Relaxed structures from a DFT study of Cl on O's site in amorphous InGaZnO4 of low density (5.24 g/cm³)

They can include metastable forms and reference structures, such as a clean host or a free molecule. Learned potentials proposed many of the starting structures, and made any amorphous part.

A periodic cell (ClGa24In24O95Zn24, charge +1), relaxed in r2SCAN:
168
Lattice="13.4954 0 0 0 13.4954 0 0 0 13.4954" pbc="T T T"
O 9.927 9.578 0.049
Zn 11.735 1.738 0.121
O 4.696 11.116 0.099
O 9.761 1.602 0.162
O 4.524 0.935 0.342
Ga 6.005 7.723 0.307
In 8.936 13.205 0.257
O 1.954 12.592 0.359
O 12.75 10.341 0.485
O 13.021 0.273 0.669
Ga 0.738 5.88 0.714
O 2.519 6.284 0.747
O 6.048 5.931 0.783
Zn 8.49 2.823 0.856
O 0.625 4.055 0.979
O 10.675 12.332 0.985
O 2.029 9.467 1.127
Ga 11.04 10.559 1.058
Zn 3.043 11.153 1.118
Zn 2.167 2.865 1.203
Zn 8.878 8.353 1.206
In 5.82 12.518 1.154
Zn 0.16 8.982 1.423
O 4.674 8.048 1.573
O 3.767 3.677 1.701
O 13.325 7.037 1.805
O 7.862 12.428 1.827
Zn 1.106 0.03 1.897
In 4.215 5.684 1.857
O 11.848 2.079 2.128
O 10.243 7.55 2.298
In 11.68 13.469 2.395
In 4.508 1.917 2.511
Zn 13.124 3.468 2.468
Zn 11.571 6.306 2.617
O 2.135 1.462 2.689
O 8.797 3.173 2.686
O 5.104 0.006 2.889
O 8.46 9.371 2.95
O 11.175 10.297 2.932
O 6.106 10.885 2.892
O 11.486 4.463 2.999
Zn 5.032 9.289 2.98
O 3.501 10.849 3.077
Ga 7.933 11.108 3.108
O 6.023 3.198 3.152
O 13.34 12.483 3.166
Ga 10.469 2.685 3.28
O 0.269 9.411 3.408
Zn 2.239 9.497 3.41
O 10.153 0.769 3.539
Ga 10.119 8.877 3.56
Ga 12.754 10.866 3.832
O 4.404 5.852 3.853
Zn 0.471 7.4 3.853
Ga 7.571 2.833 4.025
O 2.276 7.71 4.109
O 0.353 3.495 4.293
In 4.87 11.986 4.265
O 8.918 11.799 4.504
In 1.858 2.21 4.644
O 12.457 6.522 4.551
Ga 8.921 0.133 4.728
O 3.901 2.579 4.784
In 5.183 4.281 4.846
O 5.113 8.635 4.863
O 7.592 1.303 5.019
O 10.482 3.088 5.107
In 12.112 4.401 5.06
O 10.407 8.458 5.3
In 3.761 7.126 5.4
O 7.184 4.016 5.464
O 6.327 11.124 5.646
O 12.191 11.124 5.565
Cl 2.098 10.635 5.831
Zn 10.358 11.632 5.885
Ga 6.28 9.337 6.037
O 4.396 12.996 6.086
Zn 4.317 1.425 6.272
O 9.848 0.008 6.392
O 2.112 1.053 6.372
In 11.915 7.305 6.414
O 4.639 5.515 6.527
Zn 10.448 1.886 6.637
O 7.638 8.297 6.73
Ga 9.369 8.821 6.77
O 12.035 5.261 6.969
O 13.473 8.541 6.974
Zn 2.618 12.617 6.996
O 12.259 2.276 7.143
In 13.423 10.702 7.183
In 7.288 3.125 7.284
O 3.03 7.821 7.29
O 9.648 10.533 7.344
In 5.728 11.909 7.471
In 0.564 1.351 7.736
O 5.429 2.163 7.655
O 1.018 3.5 7.828
O 10.52 7.863 7.874
O 5.76 9.682 7.898
O 0.84 12.587 7.901
Zn 8.759 0.042 8.042
O 8.902 2.109 8.045
Ga 12.722 3.897 7.961
Ga 1.335 7.865 7.996
Ga 5.046 5.535 8.293
O 3.801 11.633 8.393
O 6.939 13.128 8.533
O 6.771 4.799 8.587
Zn 6.929 8.139 8.639
In 3.871 9.273 8.626
O 12.334 10.932 8.908
Zn 1.877 4.687 9.013
O 0.87 6.428 9.044
Ga 10.503 10.837 8.962
O 1.742 9.363 9.056
O 5.215 7.244 9.193
O 3.799 4.69 9.33
O 9.945 12.547 9.252
In 5.652 1.173 9.449
O 8.392 7.237 9.593
O 13.387 1.074 9.672
O 12.179 3.824 9.707
Ga 10.165 7.839 9.676
In 0.137 12.467 9.941
Ga 7.82 5.495 9.982
Zn 8.895 2.428 10.088
O 9.921 9.582 10.242
Ga 3.681 12.065 10.199
O 9.192 4.351 10.298
Zn 10.907 5.047 10.373
Ga 12.164 2.128 10.516
O 11.489 6.85 10.524
O 10.462 1.448 10.668
O 7.212 1.703 10.684
O 3.653 10.219 10.734
O 5.178 13.001 10.698
O 2.307 13.131 10.721
O 1.765 4.086 10.931
In 0.129 6.774 10.936
Ga 1.796 9.683 10.889
Ga 10.439 13.11 10.925
Ga 3.595 3.808 11.001
Zn 5.065 6.614 11.046
O 4.355 2.121 11.052
O 6.88 10.487 11.16
Zn 7.039 12.434 11.197
O 0.707 11.005 11.358
O 6.876 5.853 11.495
O 12.144 12.744 11.468
O 1.576 8.1 11.784
O 9.092 12.208 11.856
In 8.684 9.98 11.98
O 4.476 4.968 12.11
Zn 5.245 10.092 12.068
O 12.544 2.748 12.206
O 4.8 8.092 12.343
In 5.976 1.637 12.439
Ga 0.666 3.615 12.374
In 2.911 0.564 12.497
O 0.044 5.527 12.518
Ga 6.192 4.805 12.844
O 1.844 2.25 12.933
In 13.437 12.047 13.041
O 6.94 13.369 12.994
O 6.943 3.238 13.346
O 7.527 8.547 13.4
In 3.014 8.119 13.482

A periodic cell (ClGa24In24O95Zn24, charge +1), relaxed in HSE06:
168
Lattice="13.4954 0 0 0 13.4954 0 0 0 13.4954" pbc="T T T"
In 3.025 8.102 0
Zn 11.741 1.748 0.115
O 9.929 9.569 0.053
O 4.698 11.145 0.103
O 9.762 1.597 0.175
O 4.523 0.942 0.316
Ga 6.006 7.712 0.312
In 8.941 13.209 0.273
O 1.931 12.573 0.389
O 12.739 10.347 0.476
O 12.999 0.254 0.666
Ga 0.754 5.87 0.708
Zn 8.495 2.842 0.84
O 6.028 5.918 0.775
O 2.532 6.281 0.764
O 0.632 4.055 0.98
O 10.649 12.316 1.032
O 2.048 9.454 1.119
Ga 11.036 10.552 1.066
Zn 3.052 11.139 1.132
Zn 2.17 2.86 1.209
Zn 8.88 8.335 1.203
In 5.827 12.529 1.15
Zn 0.179 9 1.412
O 4.69 8.045 1.579
O 3.773 3.665 1.703
O 13.335 7.036 1.784
O 7.854 12.423 1.819
Zn 1.082 0.019 1.916
In 4.222 5.665 1.863
O 11.852 2.081 2.125
O 10.208 7.511 2.319
In 11.67 13.48 2.39
In 4.513 1.922 2.516
Zn 13.134 3.462 2.475
Zn 11.581 6.308 2.598
O 2.114 1.463 2.704
O 8.801 3.184 2.679
O 5.078 0.008 2.865
O 8.461 9.375 2.943
O 11.178 10.247 2.929
O 6.106 10.894 2.897
O 11.5 4.466 2.991
Zn 5.051 9.283 2.993
O 3.506 10.839 3.102
Ga 7.931 11.109 3.1
O 6.015 3.201 3.159
O 13.302 12.481 3.174
Ga 10.474 2.696 3.272
O 0.274 9.424 3.396
O 10.162 0.782 3.537
Zn 2.235 9.504 3.454
Ga 10.101 8.848 3.565
Zn 0.47 7.407 3.827
Ga 12.735 10.857 3.829
O 4.366 5.831 3.855
Ga 7.572 2.845 4.013
O 2.265 7.72 4.155
In 4.869 11.996 4.249
O 0.361 3.496 4.305
O 8.911 11.809 4.491
In 1.863 2.216 4.649
O 12.461 6.532 4.553
Ga 8.924 0.14 4.709
O 3.897 2.589 4.793
In 5.18 4.285 4.846
O 5.126 8.601 4.869
O 7.59 1.301 4.969
In 12.123 4.418 5.041
O 10.51 3.101 5.095
O 10.391 8.432 5.303
In 3.759 7.121 5.408
O 7.174 4.01 5.462
O 6.288 11.115 5.64
O 12.176 11.112 5.561
Cl 2.064 10.633 5.853
Zn 10.34 11.634 5.886
Ga 6.264 9.336 6.046
O 4.373 13.001 6.059
Zn 4.336 1.431 6.273
O 9.842 0.016 6.375
O 2.082 1.065 6.372
In 11.916 7.302 6.414
O 4.654 5.526 6.52
Zn 10.448 1.894 6.621
O 7.633 8.321 6.745
Ga 9.372 8.804 6.779
O 12.05 5.258 6.947
O 13.451 8.543 7.012
Zn 2.592 12.633 6.981
O 12.251 2.26 7.165
In 13.39 10.708 7.181
In 7.287 3.15 7.287
O 3.019 7.839 7.293
O 9.667 10.513 7.344
In 5.695 11.915 7.444
In 0.554 1.358 7.743
O 5.446 2.177 7.654
O 0.996 3.499 7.842
O 10.523 7.844 7.877
O 5.728 9.69 7.892
O 0.817 12.587 7.904
Zn 8.755 0.051 8.026
O 8.893 2.128 8.031
Ga 12.704 3.891 7.953
Ga 1.33 7.871 8.012
Ga 5.051 5.535 8.288
O 3.787 11.654 8.386
O 6.915 13.158 8.426
O 6.779 4.803 8.59
Zn 6.919 8.123 8.632
In 3.841 9.318 8.599
O 12.316 10.949 8.902
Zn 1.859 4.686 9.031
Ga 10.488 10.838 8.969
O 0.877 6.448 9.081
O 1.748 9.36 9.077
O 5.23 7.227 9.188
O 3.793 4.686 9.296
O 9.905 12.535 9.268
In 5.699 1.171 9.43
O 8.404 7.232 9.589
O 13.394 1.065 9.675
O 12.158 3.815 9.695
Ga 10.171 7.836 9.679
In 0.121 12.464 9.934
Ga 7.828 5.5 9.986
Zn 8.911 2.431 10.085
O 9.922 9.577 10.248
Ga 3.702 12.086 10.197
O 9.193 4.356 10.316
Zn 10.916 5.042 10.406
Ga 12.174 2.127 10.51
O 11.491 6.856 10.545
O 5.221 12.992 10.649
O 10.479 1.44 10.665
O 7.255 1.631 10.683
O 3.659 10.238 10.725
O 2.343 13.137 10.76
O 1.799 4.032 10.927
Ga 1.81 9.702 10.9
Ga 10.434 13.108 10.926
O 4.434 2.146 11.005
Ga 3.632 3.802 10.958
Zn 5.083 6.629 11.046
In 0.124 6.814 10.956
O 6.901 10.501 11.212
Zn 7.053 12.446 11.242
O 0.72 11.031 11.35
O 6.89 5.858 11.499
O 12.138 12.727 11.459
O 1.562 8.131 11.806
O 9.11 12.211 11.888
In 8.699 9.979 11.991
O 4.49 4.968 12.075
Zn 5.243 10.098 12.077
O 12.56 2.753 12.195
In 5.979 1.635 12.419
Ga 0.693 3.598 12.364
O 4.795 8.097 12.356
In 2.888 0.53 12.549
O 0.097 5.525 12.499
Ga 6.19 4.804 12.83
O 1.835 2.221 12.951
In 13.426 12.043 13.035
O 6.947 13.394 13.019
O 6.945 3.237 13.316
O 7.532 8.518 13.397

A periodic cell (ClGa24In24O95Zn24, charge -1), relaxed in r2SCAN:
168
Lattice="13.4954 0 0 0 13.4954 0 0 0 13.4954" pbc="T T T"
O 9.923 9.623 0.085
O 4.734 11.076 0.141
O 9.815 1.626 0.202
Zn 11.79 1.719 0.15
Ga 5.998 7.763 0.221
In 8.984 13.234 0.347
O 4.456 1.111 0.386
O 1.975 12.558 0.445
O 12.772 10.342 0.506
O 13.078 0.268 0.703
Ga 0.752 5.919 0.707
O 6.02 5.957 0.705
O 2.532 6.325 0.682
Zn 8.44 2.807 0.783
O 0.582 4.112 0.999
O 10.737 12.344 1.02
O 2.041 9.434 1.109
Ga 11.069 10.567 1.092
Zn 3.086 11.108 1.144
Zn 2.162 2.971 1.249
Zn 8.899 8.35 1.206
In 5.91 12.424 1.195
O 4.684 8.07 1.513
Zn 0.178 8.985 1.453
O 13.335 7.042 1.821
In 4.215 5.783 1.852
O 7.948 12.333 1.874
O 3.655 3.792 1.986
Zn 1.134 13.485 1.972
O 11.888 2.056 2.175
O 10.286 7.536 2.28
In 11.735 13.45 2.443
In 4.473 1.885 2.473
Zn 13.115 3.495 2.492
O 8.786 3.097 2.632
Zn 11.603 6.285 2.635
O 2.128 1.477 2.688
O 5.085 13.444 2.842
O 6.147 10.826 2.901
O 11.446 4.442 3.016
Zn 5.058 9.232 2.99
O 8.489 9.303 2.982
O 11.222 10.274 2.964
O 6.039 3.112 3.074
O 3.536 10.766 3.081
Ga 7.968 11.037 3.167
O 13.37 12.445 3.22
Ga 10.454 2.646 3.262
O 0.301 9.368 3.44
Zn 2.274 9.422 3.416
O 10.161 0.723 3.546
Ga 10.165 8.843 3.566
O 4.677 5.976 3.812
Zn 0.504 7.359 3.893
Ga 12.798 10.826 3.912
Ga 7.569 2.747 3.976
O 2.334 7.61 4.064
O 0.349 3.524 4.311
In 4.886 11.939 4.254
O 8.98 11.732 4.536
In 1.88 2.254 4.635
O 12.479 6.473 4.558
Ga 8.942 0.067 4.745
In 5.205 4.258 4.743
O 3.931 2.556 4.77
O 5.108 8.702 4.91
O 7.596 1.232 4.996
O 10.434 3.042 5.095
In 12.07 4.351 5.085
O 10.457 8.45 5.308
O 7.192 3.94 5.398
In 3.842 7.103 5.398
O 12.222 11.088 5.638
Cl 1.959 10.86 5.689
O 6.358 11.17 5.66
Zn 10.404 11.604 5.942
O 4.339 12.972 5.986
Ga 6.354 9.376 6.058
Zn 4.394 1.385 6.231
O 2.034 1.107 6.352
In 11.929 7.292 6.415
O 9.839 13.463 6.423
O 4.63 5.419 6.467
O 7.7 8.227 6.601
Zn 10.411 1.855 6.655
Ga 9.391 8.816 6.771
O 0.018 8.512 6.878
O 11.935 5.252 6.975
O 12.215 2.313 7.11
Zn 2.639 12.8 7.081
In 7.298 3.015 7.213
O 3.018 7.832 7.235
In 13.472 10.66 7.289
O 9.617 10.528 7.375
In 5.608 11.89 7.505
O 5.461 2.123 7.615
In 0.515 1.378 7.727
O 0.948 3.529 7.816
O 10.585 7.929 7.897
O 5.908 9.628 7.919
O 8.901 2.041 8.045
Ga 12.659 3.915 7.981
Ga 1.344 7.863 7.972
O 0.864 12.596 7.971
In 3.696 9.707 8.056
Zn 8.698 13.466 8.064
Ga 5.089 5.385 8.233
O 6.805 4.627 8.554
Zn 6.932 8.072 8.565
O 3.982 13.015 8.616
O 6.904 13.037 8.57
O 1.54 9.482 8.924
O 12.28 10.986 8.93
Zn 1.853 4.706 8.972
O 0.842 6.439 9.013
Ga 10.458 10.831 8.999
O 5.398 6.994 9.117
O 3.763 4.598 9.219
O 9.899 12.536 9.319
In 5.483 1.031 9.402
O 8.428 7.154 9.496
O 13.288 1.104 9.637
O 12.129 3.85 9.727
Ga 10.149 7.835 9.682
Ga 7.789 5.447 9.922
In 0.094 12.515 9.981
Zn 8.795 2.352 10.089
O 9.139 4.276 10.314
O 9.881 9.569 10.281
Ga 3.61 12.338 10.314
Zn 10.822 5.045 10.394
Ga 12.113 2.159 10.54
O 11.462 6.834 10.542
O 7.205 1.38 10.658
O 10.421 1.469 10.7
O 3.567 10.48 10.654
Ga 1.809 9.77 10.752
Ga 3.589 3.837 10.932
O 1.749 4.108 10.895
In 0.123 6.829 10.909
O 2.125 13.22 10.924
O 4.383 2.19 10.987
Zn 5.108 6.668 10.973
Ga 10.433 13.136 10.968
O 5.095 13.099 11.117
O 6.891 10.681 11.235
Zn 7.106 12.643 11.203
O 0.624 10.979 11.34
O 6.918 5.866 11.469
O 12.141 12.819 11.533
O 1.632 8.158 11.647
Zn 5.169 10.262 11.935
O 9.119 12.261 11.946
O 4.469 5.019 12.025
In 8.654 10.049 12.024
O 12.556 2.762 12.222
O 4.818 8.172 12.251
In 5.904 1.583 12.394
Ga 0.666 3.666 12.353
O 0.07 5.578 12.501
In 2.852 0.605 12.643
Ga 6.177 4.817 12.776
O 1.869 2.368 12.976
In 13.478 12.042 13.051
O 6.93 3.232 13.225
O 6.983 13.475 13.176
In 3.014 8.157 13.367
O 7.565 8.534 13.377

A periodic cell (ClGa24In24O95Zn24, charge -1), relaxed in HSE06:
168
Lattice="13.4954 0 0 0 13.4954 0 0 0 13.4954" pbc="T T T"
Zn 11.793 1.723 0.142
O 9.921 9.614 0.091
O 9.812 1.609 0.207
Ga 6.003 7.748 0.222
O 4.735 11.115 0.157
O 4.444 1.115 0.358
In 8.983 13.226 0.354
O 12.754 10.348 0.522
O 1.944 12.54 0.511
O 13.051 0.249 0.706
Ga 0.76 5.915 0.702
O 6.014 5.937 0.691
O 2.538 6.321 0.692
Zn 8.436 2.803 0.76
O 2.031 9.47 0.885
O 0.574 4.122 1.014
Ga 11.059 10.554 1.11
O 10.701 12.323 1.075
Zn 8.901 8.325 1.201
Zn 3.088 11.062 1.166
In 5.918 12.432 1.196
Zn 2.146 2.983 1.261
O 4.695 8.046 1.511
Zn 0.259 9.034 1.452
In 4.229 5.763 1.836
O 13.357 7.058 1.808
O 3.684 3.774 1.928
O 7.936 12.314 1.861
Zn 1.094 13.483 2.016
O 11.875 2.061 2.171
O 10.252 7.493 2.299
In 4.472 1.882 2.436
In 11.705 13.467 2.44
Zn 13.118 3.481 2.509
O 8.779 3.101 2.619
Zn 11.62 6.291 2.619
O 2.115 1.489 2.698
O 5.053 13.438 2.824
O 6.139 10.821 2.901
O 11.455 4.449 3.011
Zn 5.049 9.213 2.993
O 8.485 9.293 2.974
O 11.216 10.223 2.972
O 6.015 3.103 3.081
O 3.533 10.724 3.115
Ga 7.958 11.021 3.154
O 13.309 12.456 3.239
Ga 10.448 2.665 3.257
O 0.323 9.411 3.43
O 10.151 0.743 3.552
Ga 10.143 8.807 3.572
O 4.574 5.928 3.813
Zn 0.509 7.372 3.83
Zn 2.255 9.517 3.757
Ga 12.761 10.826 3.918
Ga 7.557 2.74 3.952
O 2.306 7.66 4.196
In 4.891 11.933 4.241
O 0.36 3.519 4.325
O 8.962 11.731 4.517
O 12.496 6.488 4.553
Ga 8.919 0.062 4.718
In 1.89 2.243 4.653
In 5.201 4.254 4.74
O 3.933 2.554 4.798
O 7.544 1.195 4.916
O 5.128 8.655 4.912
O 10.46 3.061 5.084
In 12.086 4.374 5.064
O 10.46 8.425 5.31
O 7.19 3.924 5.38
In 3.853 7.089 5.425
O 12.198 11.076 5.648
Cl 1.886 10.973 5.687
O 6.313 11.146 5.66
Zn 10.371 11.603 5.943
O 4.335 12.992 5.955
Zn 4.656 1.36 6.121
Ga 6.35 9.357 6.071
O 1.842 1.041 6.289
In 11.954 7.301 6.409
O 9.802 13.468 6.4
O 4.674 5.429 6.463
Zn 10.392 1.855 6.63
O 7.718 8.218 6.584
Ga 9.405 8.79 6.776
O 11.959 5.259 6.949
O 0.01 8.535 6.925
Zn 2.642 12.903 7.108
O 12.165 2.305 7.163
In 7.34 3.093 7.228
O 3.024 7.859 7.244
In 13.437 10.682 7.312
O 9.632 10.501 7.378
In 5.543 11.855 7.5
O 5.543 2.144 7.587
In 0.45 1.369 7.729
O 0.915 3.513 7.82
O 10.601 7.906 7.897
O 5.92 9.586 7.918
O 8.896 2.055 8.033
Ga 12.634 3.916 7.976
Ga 1.359 7.888 7.993
In 3.683 9.758 7.996
O 0.857 12.574 8.015
Zn 8.672 13.468 8.051
Ga 5.101 5.391 8.233
O 6.863 13.034 8.472
O 6.829 4.656 8.56
Zn 6.948 8.053 8.556
O 3.964 13.096 8.63
O 1.571 9.502 8.931
O 12.256 10.996 8.946
Zn 1.837 4.689 8.964
O 0.854 6.453 9.018
Ga 10.439 10.833 9.008
O 5.426 6.975 9.127
O 3.755 4.606 9.178
O 9.86 12.529 9.331
In 5.53 1.03 9.362
O 8.457 7.148 9.503
O 13.29 1.096 9.65
O 12.123 3.855 9.727
Ga 10.172 7.836 9.684
Ga 7.809 5.456 9.939
In 0.094 12.514 10.002
Zn 8.816 2.344 10.091
O 9.148 4.276 10.33
O 9.88 9.562 10.287
Ga 3.62 12.396 10.324
Zn 10.834 5.044 10.433
Ga 12.121 2.164 10.535
O 7.247 1.322 10.641
O 11.481 6.84 10.557
O 10.442 1.459 10.701
O 3.568 10.541 10.683
Ga 1.832 9.795 10.756
O 4.498 2.248 10.902
Ga 3.624 3.841 10.884
O 1.781 4.068 10.881
In 0.135 6.837 10.903
Zn 5.137 6.676 10.977
Ga 10.436 13.129 10.968
O 2.139 13.237 10.985
O 5.131 13.12 11.097
Zn 7.13 12.653 11.235
O 6.91 10.694 11.283
O 0.634 10.991 11.348
O 6.937 5.857 11.482
O 12.139 12.798 11.538
O 1.644 8.152 11.593
Zn 5.164 10.298 11.947
O 4.479 5.024 11.995
In 8.665 10.041 12.035
O 9.141 12.256 11.97
O 12.569 2.771 12.214
Ga 0.69 3.653 12.332
O 4.831 8.173 12.253
In 5.89 1.559 12.354
O 0.121 5.574 12.481
In 2.79 0.563 12.738
Ga 6.172 4.798 12.762
O 1.857 2.355 12.994
In 13.47 12.022 13.065
O 6.987 0.006 13.2
O 6.915 3.209 13.199
In 3.025 8.111 13.317
O 7.572 8.503 13.37
